Relaxed crystal structures

Cu2TiO4 (I4/mmm), relaxed in r2SCAN:
{"group": "I4/mmm", "cell": {"a": 3.623, "c": 11.318}, "sites": [["Cu", "4e", 0, 0, 0.3522], ["Ti", "2a", 0, 0, 0], ["O", "8g", 0, 0.5, 0.1065]]}

Cu2TiO4 (I41/amd), relaxed in r2SCAN:
{"group": "I4_1/amd", "origin": 2, "cell": {"a": 5.612, "c": 10.078}, "sites": [["Ti", "4a", 0, 0.75, 0.125], ["Cu", "8d", 0, 0, 0.5], ["O", "16h", 0, 0.4849, 0.2312]]}

Cu2TiO4 (Imma), relaxed in r2SCAN:
{"group": "Imma", "cell": {"a": 5.915, "b": 5.895, "c": 8.418}, "sites": [["Cu", "4a", 0, 0, 0], ["Ti", "4d", 0.25, 0.25, 0.75], ["Cu", "4e", 0, 0.25, 0.3838], ["O", "8h", 0, 0.9726, 0.2492], ["O", "8i", 0.23, 0.25, 0.9826]]}

Cu2TiO4 (P-1), relaxed in r2SCAN:
{"group": "P-1", "cell": {"a": 6.114, "b": 2.915, "c": 5.397, "alpha": 101.06, "beta": 61.52, "gamma": 87.76}, "sites": [["Ti", "1a", 0, 0, 0], ["Cu", "1g", 0, 0.5, 0.5], ["Cu", "1e", 0.5, 0.5, 0], ["O", "2i", 0.844, 0.6061, 0.276], ["O", "2i", 0.2584, 0.0676, 0.129]]}

Cu2TiO4 (P1), relaxed in r2SCAN:
{"group": "P1", "cell": {"a": 3.127, "b": 4.784, "c": 14.604, "alpha": 95.41, "beta": 93.09, "gamma": 91.15}, "sites": [["Cu", "1a", 0, 0, 0], ["Cu", "1a", 0.0367, 0.5067, 0.1755], ["Cu", "1a", 0.4295, 0.0178, 0.8168], ["Cu", "1a", 0.5035, 0.5036, 0.9992], ["Cu", "1a", 0.5711, 0.9986, 0.1827], ["Cu", "1a", 0.9539, 0.5111, 0.8244], ["Ti", "1a", 0.4709, 0.5395, 0.6486], ["Ti", "1a", 0.5031, 0.4829, 0.3514], ["Ti", "1a", 0.9198, 0.0126, 0.4995], ["O", "1a", 0.0085, 0.3574, 0.5854], ["O", "1a", 0.1013, 0.7525, 0.7264], ["O", "1a", 0.2379, 0.7548, 0.0879], ["O", "1a", 0.3008, 0.7619, 0.909], ["O", "1a", 0.4092, 0.7276, 0.2624], ["O", "1a", 0.475, 0.1649, 0.4345], ["O", "1a", 0.5207, 0.8494, 0.5664], ["O", "1a", 0.5746, 0.2964, 0.7389], ["O", "1a", 0.7128, 0.2473, 0.0896], ["O", "1a", 0.7837, 0.2515, 0.912], ["O", "1a", 0.8835, 0.2705, 0.2736], ["O", "1a", 0.9692, 0.66, 0.4148]]}

Cu2TiO4 (P1), relaxed in r2SCAN:
{"group": "P1", "cell": {"a": 3.088, "b": 4.749, "c": 53.514, "alpha": 87.47, "beta": 88.99, "gamma": 89.85}, "sites": [["Cu", "1a", 0, 0, 0], ["Cu", "1a", 0.0095, 0.5632, 0.9518], ["Cu", "1a", 0.023, 0.1207, 0.9025], ["Cu", "1a", 0.0387, 0.6796, 0.8531], ["Cu", "1a", 0.0525, 0.2338, 0.8038], ["Cu", "1a", 0.0675, 0.7909, 0.7545], ["Cu", "1a", 0.0825, 0.3446, 0.7052], ["Cu", "1a", 0.0965, 0.9022, 0.6558], ["Cu", "1a", 0.1126, 0.4579, 0.6065], ["Cu", "1a", 0.1269, 0.0188, 0.5571], ["Cu", "1a", 0.1428, 0.5804, 0.509], ["Cu", "1a", 0.469, 0.4946, 0.0021], ["Cu", "1a", 0.5119, 0.0604, 0.9517], ["Cu", "1a", 0.5227, 0.6224, 0.9024], ["Cu", "1a", 0.5385, 0.1779, 0.8532], ["Cu", "1a", 0.5524, 0.7355, 0.8038], ["Cu", "1a", 0.5673, 0.2892, 0.7545], ["Cu", "1a", 0.5824, 0.8462, 0.7051], ["Cu", "1a", 0.5963, 0.4005, 0.6558], ["Cu", "1a", 0.6126, 0.9595, 0.6065], ["Cu", "1a", 0.6246, 0.5181, 0.5573], ["Cu", "1a", 0.6696, 0.0894, 0.5069], ["Ti", "1a", 0.0153, 0.2936, 0.2545], ["Ti", "1a", 0.0363, 0.3348, 0.1717], ["Ti", "1a", 0.0626, 0.3799, 0.0889], ["Ti", "1a", 0.0829, 0.2063, 0.4202], ["Ti", "1a", 0.1087, 0.2512, 0.3374], ["Ti", "1a", 0.5247, 0.8137, 0.2131], ["Ti", "1a", 0.5516, 0.8577, 0.1302], ["Ti", "1a", 0.565, 0.6745, 0.461], ["Ti", "1a", 0.5811, 0.9118, 0.0481], ["Ti", "1a", 0.5939, 0.7283, 0.3789], ["Ti", "1a", 0.6172, 0.7731, 0.296], ["O", "1a", 0.0211, 0.5252, 0.4438], ["O", "1a", 0.0282, 0.9112, 0.3961], ["O", "1a", 0.0413, 0.5543, 0.3617], ["O", "1a", 0.0547, 0.9519, 0.313], ["O", "1a", 0.0628, 0.5941, 0.2789], ["O", "1a", 0.0802, 0.9927, 0.2301], ["O", "1a", 0.091, 0.6338, 0.196], ["O", "1a", 0.104, 0.0315, 0.1473], ["O", "1a", 0.1173, 0.6746, 0.1129], ["O", "1a", 0.1244, 0.061, 0.0652], ["O", "1a", 0.1784, 0.7281, 0.027], ["O", "1a", 0.2312, 0.8422, 0.9272], ["O", "1a", 0.2635, 0.957, 0.8285], ["O", "1a", 0.2933, 0.0677, 0.7298], ["O", "1a", 0.3014, 0.7766, 0.9766], ["O", "1a", 0.3141, 0.9003, 0.8778], ["O", "1a", 0.3211, 0.1797, 0.6312], ["O", "1a", 0.3415, 0.0123, 0.7791], ["O", "1a", 0.3561, 0.2947, 0.5328], ["O", "1a", 0.3716, 0.1231, 0.6805], ["O", "1a", 0.4054, 0.2378, 0.5819], ["O", "1a", 0.4812, 0.3894, 0.4852], ["O", "1a", 0.5176, 0.0275, 0.4379], ["O", "1a", 0.5236, 0.4087, 0.4029], ["O", "1a", 0.5414, 0.0566, 0.3545], ["O", "1a", 0.5517, 0.4485, 0.3203], ["O", "1a", 0.5699, 0.0978, 0.2716], ["O", "1a", 0.5782, 0.4892, 0.2374], ["O", "1a", 0.5937, 0.1372, 0.1887], ["O", "1a", 0.6039, 0.5292, 0.1545], ["O", "1a", 0.622, 0.177, 0.1062], ["O", "1a", 0.6277, 0.5584, 0.0711], ["O", "1a", 0.6641, 0.195, 0.0236], ["O", "1a", 0.7294, 0.3427, 0.9271], ["O", "1a", 0.7624, 0.457, 0.8285], ["O", "1a", 0.7821, 0.2847, 0.9761], ["O", "1a", 0.7923, 0.5677, 0.7298], ["O", "1a", 0.8151, 0.4004, 0.8778], ["O", "1a", 0.8199, 0.6798, 0.6312], ["O", "1a", 0.8354, 0.8032, 0.5324], ["O", "1a", 0.8425, 0.5123, 0.7791], ["O", "1a", 0.8726, 0.6231, 0.6805], ["O", "1a", 0.9058, 0.738, 0.5818], ["O", "1a", 0.9651, 0.8565, 0.4822]]}

Cu2TiO4 (C2/c), relaxed in r2SCAN:
{"group": "C2/c", "cell": {"a": 44.953, "b": 3.771, "c": 7.362, "beta": 95.52}, "sites": [["Ti", "8f", 0.0279, 0.0222, 0.8913], ["Ti", "8f", 0.0815, 0.5457, 0.9218], ["Cu", "8f", 0.132, 0.553, 0.2131], ["Cu", "8f", 0.1646, -0.0067, -0.0073], ["Cu", "8f", 0.1997, 0.4945, 0.7994], ["Cu", "8f", 0.2329, 0.0027, 0.5972], ["O", "8f", 0.0175, -0.0078, 0.1353], ["O", "8f", 0.0377, 0.5219, 0.8972], ["O", "8f", 0.0719, 0.0266, 0.9155], ["O", "8f", 0.0905, 0.4832, 0.1769], ["O", "8f", 0.1298, 0.653, 0.9526], ["O", "8f", 0.1672, 0.171, 0.7454], ["O", "8f", 0.1989, 0.6917, 0.5485], ["O", "8f", 0.2332, 0.1896, 0.3477]]}

Cu2TiO4 (P-1), relaxed in r2SCAN:
{"group": "P-1", "cell": {"a": 7.538, "b": 5.513, "c": 15.856, "alpha": 77.11, "beta": 91.76, "gamma": 70.88}, "sites": [["Ti", "2i", 0.9898, 0.5593, 0.093], ["Ti", "2i", 0.4851, 0.5793, 0.0895], ["Ti", "2i", 0.1391, -0.0177, 0.1445], ["Ti", "2i", 0.6335, -0.0015, 0.1413], ["Cu", "2i", 0.9491, 0.7526, 0.2775], ["Cu", "2i", 0.4464, 0.7855, 0.2822], ["Cu", "2i", 0.1033, 0.1384, 0.3313], ["Cu", "2i", 0.6057, 0.1499, 0.3301], ["Cu", "2i", 0.2643, 0.4843, 0.4001], ["Cu", "2i", 0.7698, 0.4644, 0.4056], ["Cu", "2i", 0.4224, 0.8329, 0.4684], ["Cu", "2i", 0.9184, 0.8371, 0.4647], ["O", "2i", 0.2051, 0.6711, 0.0919], ["O", "2i", 0.7172, 0.6648, 0.0944], ["O", "2i", 0.9095, 0.8964, 0.1516], ["O", "2i", 0.4096, 0.8989, 0.1423], ["O", "2i", 0.0703, 0.2854, 0.1953], ["O", "2i", 0.539, 0.3128, 0.1855], ["O", "2i", 0.0611, 0.2613, 0.0417], ["O", "2i", 0.5752, 0.2631, 0.0386], ["O", "2i", 0.2076, 0.7435, 0.2723], ["O", "2i", 0.6813, 0.84, 0.2702], ["O", "2i", 0.3785, 1.0518, 0.3498], ["O", "2i", 0.8412, 0.2105, 0.3381], ["O", "2i", 0.5357, 0.3828, 0.409], ["O", "2i", 0.9947, 0.5782, 0.3958], ["O", "2i", 0.698, 0.7142, 0.4783], ["O", "2i", 0.1483, 0.9398, 0.455]]}

Cu2TiO4 (P2/m), relaxed in r2SCAN:
{"group": "P2/m", "cell": {"a": 6.344, "b": 2.933, "c": 39.767, "beta": 91.79}, "sites": [["Ti", "1a", 0, 0, 0], ["Ti", "1e", 0.5, 0.5, 0], ["Ti", "2m", 0.5095, 0, 0.0827], ["Ti", "2n", 0.008, 0.5, 0.0812], ["Ti", "2m", 0.0069, 0, 0.1623], ["Ti", "2n", 0.5035, 0.5, 0.1659], ["Cu", "2m", 0.6634, 0, 0.234], ["Cu", "2n", 0.1628, 0.5, 0.2356], ["Cu", "2m", 0.4124, 0, 0.2942], ["Cu", "2n", 0.9086, 0.5, 0.2953], ["Cu", "2m", 0.1519, 0, 0.3536], ["Cu", "2n", 0.6511, 0.5, 0.3538], ["Cu", "2m", 0.891, 0, 0.4122], ["Cu", "2n", 0.3909, 0.5, 0.4123], ["Cu", "2m", 0.6303, 0, 0.4708], ["Cu", "2n", 0.1303, 0.5, 0.4708], ["O", "2m", 0.3039, 0, -0.0014], ["O", "2n", 0.0125, 0.5, 0.0319], ["O", "2n", 0.4965, 0.5, 0.0502], ["O", "2m", 0.2052, 0, 0.0836], ["O", "2m", 0.812, 0, 0.0795], ["O", "2n", 0.5252, 0.5, 0.1155], ["O", "2n", -0.0088, 0.5, 0.1302], ["O", "2m", 0.3182, 0, 0.161], ["O", "2m", 0.7082, 0, 0.1703], ["O", "2n", 0.0454, 0.5, 0.1926], ["O", "2n", 0.4709, 0.5, 0.2177], ["O", "2n", 0.8542, 0.5, 0.2486], ["O", "2n", 0.2167, 0.5, 0.2827], ["O", "2n", 0.6065, 0.5, 0.3061], ["O", "2n", 0.9551, 0.5, 0.3429], ["O", "2n", 0.3487, 0.5, 0.3644], ["O", "2n", 0.6937, 0.5, 0.4017], ["O", "2n", 0.0884, 0.5, 0.4228], ["O", "2n", 0.4329, 0.5, 0.4602], ["O", "2n", 0.8277, 0.5, 0.4813]]}

Cu2TiO4 (P2/m), relaxed in r2SCAN:
{"group": "P2/m", "cell": {"a": 6.226, "b": 2.935, "c": 8.179, "beta": 88.37}, "sites": [["Ti", "1a", 0, 0, 0], ["Ti", "1e", 0.5, 0.5, 0], ["Cu", "2m", 0.6254, 0, 0.345], ["Cu", "2n", 0.1387, 0.5, 0.3531], ["O", "2m", 0.3092, 0, 0.9638], ["O", "2n", 0.0302, 0.5, 0.1482], ["O", "2n", 0.4446, 0.5, 0.2537], ["O", "2n", 0.807, 0.5, 0.4247]]}

Cu2TiO4 (P2), relaxed in r2SCAN:
{"group": "P2", "cell": {"a": 6.343, "b": 2.933, "c": 39.761, "beta": 91.61}, "sites": [["Cu", "2e", 0.0924, 0.0003, 0.7059], ["Cu", "2e", 0.1124, 0.5, 0.5875], ["Cu", "2e", 0.1309, 0, 0.471], ["Cu", "2e", 0.15, 0.5001, 0.3537], ["Cu", "2e", 0.1597, 0.0004, 0.2342], ["Cu", "2e", 0.341, 0.5005, 0.7644], ["Cu", "2e", 0.3498, 0.0001, 0.6461], ["Cu", "2e", 0.3686, 0.5, 0.5294], ["Cu", "2e", 0.3883, 0, 0.4121], ["Cu", "2e", 0.4029, 0.5003, 0.2955], ["Ti", "1a", 0, 0.4991, 0], ["Ti", "1c", 0.5, 0.9989, 0], ["Ti", "2e", 0.0006, 0.5001, 0.1661], ["Ti", "2e", 0.0081, 0.9714, 0.0828], ["Ti", "2e", 0.4934, 0.4999, 0.9188], ["Ti", "2e", 0.496, 0.0002, 0.8376], ["O", "2e", 0.0042, 0.4993, 0.9498], ["O", "2e", 0.0232, 0.4999, 0.1157], ["O", "2e", 0.0325, 0.5004, 0.7822], ["O", "2e", 0.0664, 0.5, 0.5397], ["O", "2e", 0.1014, 0.5003, 0.3062], ["O", "2e", 0.1532, 0.5001, 0.6354], ["O", "2e", 0.1846, 0.0006, 0.8387], ["O", "2e", 0.1912, 0.5, 0.4016], ["O", "2e", 0.196, 0.0003, 0.0014], ["O", "2e", 0.2052, 0.0007, 0.1705], ["O", "2e", 0.2879, 0.5003, 0.7172], ["O", "2e", 0.2961, 0.0013, 0.9163], ["O", "2e", 0.3106, 0.0012, 0.0796], ["O", "2e", 0.3281, 0.5, 0.4815], ["O", "2e", 0.3501, 0.5004, 0.2489], ["O", "2e", 0.4144, 0.5, 0.5772], ["O", "2e", 0.4532, 0.5001, 0.3431], ["O", "2e", 0.4584, 0.5009, 0.8073], ["O", "2e", 0.4883, 0.5008, 0.968], ["O", "2e", 0.4892, 0.501, 0.1303]]}

Cu2TiO4 (C2/c), relaxed in r2SCAN:
{"group": "C2/c", "cell": {"a": 9.87, "b": 6.21, "c": 5.055, "beta": 104.23}, "sites": [["Ti", "4e", 0, 0.8165, 0.25], ["Cu", "8f", 0.2492, 0.8748, 0.7731], ["O", "8f", 0.1287, 0.8966, 1.0251], ["O", "8f", 0.1251, 0.3602, -0.0405]]}

Cu2TiO4 (P21/c), relaxed in r2SCAN:
{"group": "P2_1/c", "cell": {"a": 11.645, "b": 3.783, "c": 7.348, "beta": 77.82}, "sites": [["Ti", "4e", 0.1046, 0.3141, 0.2147], ["Cu", "4e", 0.3028, 0.3044, 0.4098], ["Cu", "4e", 0.4283, 0.7443, 0.1349], ["O", "4e", 0.0661, 0.7972, 0.2248], ["O", "4e", 0.14, 0.2328, 0.4526], ["O", "4e", 0.2935, 0.412, 0.1532], ["O", "4e", 0.4416, 0.9249, 0.8802]]}

Cu2TiO4 (P2/m), relaxed in r2SCAN+U+rVV10:
{"group": "P2/m", "cell": {"a": 6.344, "b": 2.931, "c": 39.601, "beta": 91.65}, "sites": [["Ti", "1a", 0, 0, 0], ["Ti", "1e", 0.5, 0.5, 0], ["Ti", "2m", 0.5063, 0, 0.083], ["Ti", "2n", 0.0047, 0.5, 0.0813], ["Ti", "2m", 0.0009, 0, 0.1626], ["Ti", "2n", 0.4971, 0.5, 0.1665], ["Cu", "2m", 0.6601, 0, 0.2342], ["Cu", "2n", 0.1574, 0.5, 0.2362], ["Cu", "2m", 0.4086, 0, 0.2947], ["Cu", "2n", 0.9044, 0.5, 0.296], ["Cu", "2m", 0.1508, 0, 0.3542], ["Cu", "2n", 0.6508, 0.5, 0.3541], ["Cu", "2m", 0.8899, 0, 0.4125], ["Cu", "2n", 0.3897, 0.5, 0.4125], ["Cu", "2m", 0.629, 0, 0.4707], ["Cu", "2n", 0.1284, 0.5, 0.471], ["O", "2m", 0.3038, 0, -0.0018], ["O", "2n", 0.0139, 0.5, 0.032], ["O", "2n", 0.4921, 0.5, 0.0503], ["O", "2m", 0.2019, 0, 0.0843], ["O", "2m", 0.8086, 0, 0.0792], ["O", "2n", 0.5233, 0.5, 0.1159], ["O", "2n", -0.0171, 0.5, 0.1304], ["O", "2m", 0.3115, 0, 0.161], ["O", "2m", 0.7015, 0, 0.1711], ["O", "2n", 0.0399, 0.5, 0.1928], ["O", "2n", 0.464, 0.5, 0.2182], ["O", "2n", 0.8506, 0.5, 0.249], ["O", "2n", 0.2123, 0.5, 0.2836], ["O", "2n", 0.6032, 0.5, 0.3062], ["O", "2n", 0.9531, 0.5, 0.3439], ["O", "2n", 0.3483, 0.5, 0.3642], ["O", "2n", 0.6918, 0.5, 0.4024], ["O", "2n", 0.0879, 0.5, 0.4226], ["O", "2n", 0.4309, 0.5, 0.4608], ["O", "2n", 0.8272, 0.5, 0.4808]]}

Cu2TiO4 (C2/c), relaxed in r2SCAN+U+rVV10:
{"group": "C2/c", "cell": {"a": 44.634, "b": 3.745, "c": 7.414, "beta": 95.83}, "sites": [["Ti", "8f", 0.0278, 0.0218, 0.8919], ["Ti", "8f", 0.0822, 0.5428, 0.9249], ["Cu", "8f", 0.1326, 0.5553, 0.2144], ["Cu", "8f", 0.1647, -0.0064, -0.0013], ["Cu", "8f", 0.1999, 0.4986, 0.7971], ["Cu", "8f", 0.2329, -0.0014, 0.6004], ["O", "8f", 0.0176, -0.0079, 0.1357], ["O", "8f", 0.0377, 0.5214, 0.898], ["O", "8f", 0.0723, 0.0265, 0.9181], ["O", "8f", 0.0906, 0.484, 0.1797], ["O", "8f", 0.1303, 0.6436, 0.9549], ["O", "8f", 0.1676, 0.1567, 0.7501], ["O", "8f", 0.1991, 0.6785, 0.547], ["O", "8f", 0.2333, 0.1774, 0.3504]]}

Cu2TiO4 (P-1), relaxed in r2SCAN:
{"group": "P-1", "cell": {"a": 2.95, "b": 7.728, "c": 13.469, "alpha": 101.11, "beta": 93.6, "gamma": 101.07}, "sites": [["Cu", "2i", 0.0287, 0.0007, 0.1085], ["Cu", "2i", -0.0617, 0.0341, 0.611], ["Cu", "2i", 0.3287, 0.6555, 0.9533], ["Cu", "2i", 0.4703, 0.6744, 0.479], ["Ti", "2i", 0.382, 0.6669, 0.215], ["Ti", "2i", 0.2508, 0.6899, 0.6896], ["O", "2i", 0.0681, 0.1708, 0.0195], ["O", "2i", 0.0496, 0.183, 0.8094], ["O", "2i", 0.1634, 0.1904, 0.233], ["O", "2i", 0.3398, 0.4244, 0.4059], ["O", "2i", 0.1758, 0.4812, 0.7426], ["O", "2i", 0.2698, 0.5136, 0.0894], ["O", "2i", 0.474, 0.795, 0.3696], ["O", "2i", 0.3488, 0.8618, 0.5895]]}

Cu2TiO4 (P-1), relaxed in r2SCAN+U+rVV10:
{"group": "P-1", "cell": {"a": 2.948, "b": 7.726, "c": 13.433, "alpha": 101.02, "beta": 93.7, "gamma": 100.82}, "sites": [["Cu", "2i", 0.035, 0.0012, 0.1079], ["Cu", "2i", -0.0788, 0.0334, 0.6114], ["Cu", "2i", 0.3122, 0.6533, 0.9539], ["Cu", "2i", 0.4818, 0.6756, 0.4792], ["Ti", "2i", 0.3957, 0.6683, 0.2152], ["Ti", "2i", 0.2386, 0.6891, 0.6897], ["O", "2i", 0.094, 0.1714, 0.0194], ["O", "2i", 0.0371, 0.1798, 0.8077], ["O", "2i", 0.1773, 0.1918, 0.233], ["O", "2i", 0.3507, 0.426, 0.4053], ["O", "2i", 0.163, 0.4803, 0.7431], ["O", "2i", 0.2844, 0.518, 0.0893], ["O", "2i", 0.4887, 0.7948, 0.3693], ["O", "2i", 0.3298, 0.8589, 0.589]]}
